Trigonal Co2Ga2Se5 from first principles

This crystal was modelled from Mn2Ga2Se5 (P-3m1; itself a constructed crystal) by replacing Mn by Co.

Method
VASP relaxed the cell in rVV10, with PBE PAW potentials (Co, Ga_d, Se), a 500 eV cutoff, Gaussian smearing of 0.1 eV. That geometry also served for the hybrid HSE06 (our DFT code).

Computing times, on virtual CPUs of a shared AMD EPYC server
Method | k-points | One run
rVV10 (VASP) | 9×9×2 | not given
r2SCAN+rVV10 (our DFT code) | 9×9×2 | 48 s on 1 CPU
HSE06 (our DFT code) | 9×9×2 | 60 s on 12 CPUs
HSEsol (our DFT code) | 5×5×1 | 57 s on 2 CPUs
PBEsol+DMFT (w2dynamics) | 10×10×2 | not given
One run is the wall time to compute the 9-atom cell from scratch, at fixed geometry with those k-points, plus any analysis of its bands, orbitals and charges, which differs between methods. DMFT's k-points and times are for primitive cells, which can have fewer atoms, and one run covers its bands and all the iterations of its loop.

A machine-learned potential finds that this structure, once disturbed, distorts and gains at least 12 meV per atom. The anisotropy is the energy with the spins across an axis, as a mean over such directions, less that with them along it. Here that axis is the crystal's main axis of symmetry. It is the spin-orbit part alone, with no dipolar or shape energy, for a perfectly ordered crystal at 0 K, from the magnetic force theorem on a finer k-mesh than the one listed (in the first method, 20×20×4). In tests on 17 metals, PBEsol gave the measured sign for 16, but came within a factor of two for only 10. A semiconductor whose gap it closes can get the wrong sign, as MnTe did. HSE06 tends to make a metal's bands too wide and its moments too large, so a GGA is often nearer to measurement. The spins were started parallel, and another order may lie lower. The geometry comes from the rVV10 functional, which tends to make lattice constants too large, by up to about 3%.

Structure
data_Co2Ga2Se5
_symmetry_space_group_name_H-M 'P-3m1'
_symmetry_Int_Tables_number 164
_cell_length_a 3.777
_cell_length_b 3.777
_cell_length_c 15.678
_cell_angle_alpha 90
_cell_angle_beta 90
_cell_angle_gamma 120
loop_
_atom_site_label
_atom_site_fract_x
_atom_site_fract_y
_atom_site_fract_z
Co1 0.3333 0.6667 0.0983
Ga1 0.6667 0.3333 0.3206
Se1 0 0 0
Se2 0.3333 0.6667 0.3975
Se3 0.6667 0.3333 0.1642

Properties
Method | Formation energy (eV/atom) | Spin moment per atom (μB) | Volume per atom (Å³) | Magnetocrystalline anisotropy (positive for an easy axis), in meV/atom
rVV10 | −0.305 | 0.22 | 21.52 | −0.008
HSE06 | n/a | 0.22 | n/a | n/a

It has no band gap in rVV10, and the states at the Fermi level are mainly Co d and Se p. It has none in HSE06 either. r2SCAN+rVV10 in our DFT code disagrees on the formation energy, giving −0.460 eV/atom. LDA in our DFT code disagrees on the spin moment per atom, giving 0.05 μB. Dynamical mean-field theory (PBEsol+DMFT in w2dynamics; U = 7.3 eV and J = 0.88 eV on Co d; a static U of 3 eV on Se p) describes the paramagnet at 600 K. Such results depend on U and J, and some true Mott insulators stay metals. The paramagnet is a metal whose quasiparticles are damped, so its mass enhancement is rough. It has a mass enhancement of 3.4 and unscreened d moments of up to 0.9 μB.

Stability
At 0 K, rVV10 in our DFT code finds it unstable, with imaginary vibration at the zone centre (down to 57i cm⁻¹), though LDA in our DFT code finds no imaginary vibration at the zone centre.